Relaxed structures: YIn3N4

One point defect at a time was put into YIn3N4: N vacancy (next to 6 In); Y vacancy; Y interstitial. The perfect cell has 32 atoms. Its lattice was held, and the atoms relaxed.

YIn3N4 (Pm-3m), relaxed in PBEsol (VASP):
{"group": "Pm-3m", "cell": {"a": 4.713}, "sites": [["In", "3d", 0, 0, 0.5], ["N", "1a", 0, 0, 0], ["N", "3c", 0, 0.5, 0.5], ["Y", "1b", 0.5, 0.5, 0.5]]}

A neutral N vacancy (next to 6 In) in YIn3N4 (Pm-3m), 32-atom cell, relaxed in PBEsol (VASP):
{"group": "Im-3m", "cell": {"a": 9.427}, "sites": [["In", "12d", 0, 0.25, 0.5], ["In", "12e", 0, 0, 0.2538], ["N", "6b", 0, 0, 0.5], ["N", "24h", 0, 0.2496, 0.2496], ["Y", "8c", 0.25, 0.25, 0.25]]}

A neutral Y vacancy in YIn3N4 (Pm-3m), 32-atom cell, relaxed in PBEsol (VASP):
{"group": "Im-3m", "cell": {"a": 9.427}, "sites": [["In", "24h", 0, 0.2452, 0.2452], ["N", "8c", 0.25, 0.25, 0.25], ["N", "12d", 0, 0.25, 0.5], ["N", "12e", 0, 0, 0.2569], ["Y", "6b", 0, 0, 0.5]]}

A neutral Y interstitial in YIn3N4 (Pm-3m), 32-atom cell, relaxed in PBEsol (VASP):
33
Lattice="4.7135 4.7135 4.7135 -4.7135 4.7135 -4.7135 -4.7135 -4.7135 4.7135" pbc="T T T"
N -2.29 4.515 -2.266
In -4.708 4.592 -2.286
N -4.632 2.208 -2.165
Y -2.197 2.211 -2.164
In -1.07 8.212 -0.659
N -7.046 2.235 -0.039
N -4.682 4.605 -0.049
In -2.28 4.6 0.026
N -2.539 6.739 0.011
In -4.795 2.338 0.062
In 0.014 2.255 0.061
N 0.02 4.457 0.077
N -4.834 -0.125 0.193
N -2.298 2.397 0.16
N -9.135 0.155 0.282
In -2.747 0.315 0.417
In -4.477 4.794 2.106
Y -7.214 2.015 2.193
N -4.767 2.312 2.285
Y -2.299 7.034 2.34
In -4.768 -0.085 2.53
N -0.042 2.261 2.458
N -2.292 4.64 2.451
N -2.385 -0.05 2.568
Y -2.41 2.323 2.559
Y 0.043 4.527 2.553
In 0.033 2.277 4.75
In -2.238 -0.231 4.792
In -2.324 4.572 4.772
N -2.169 2.276 4.867
In -4.253 1.823 5.125
N -2.281 -0.18 7.027
N 0.082 2.251 7.174
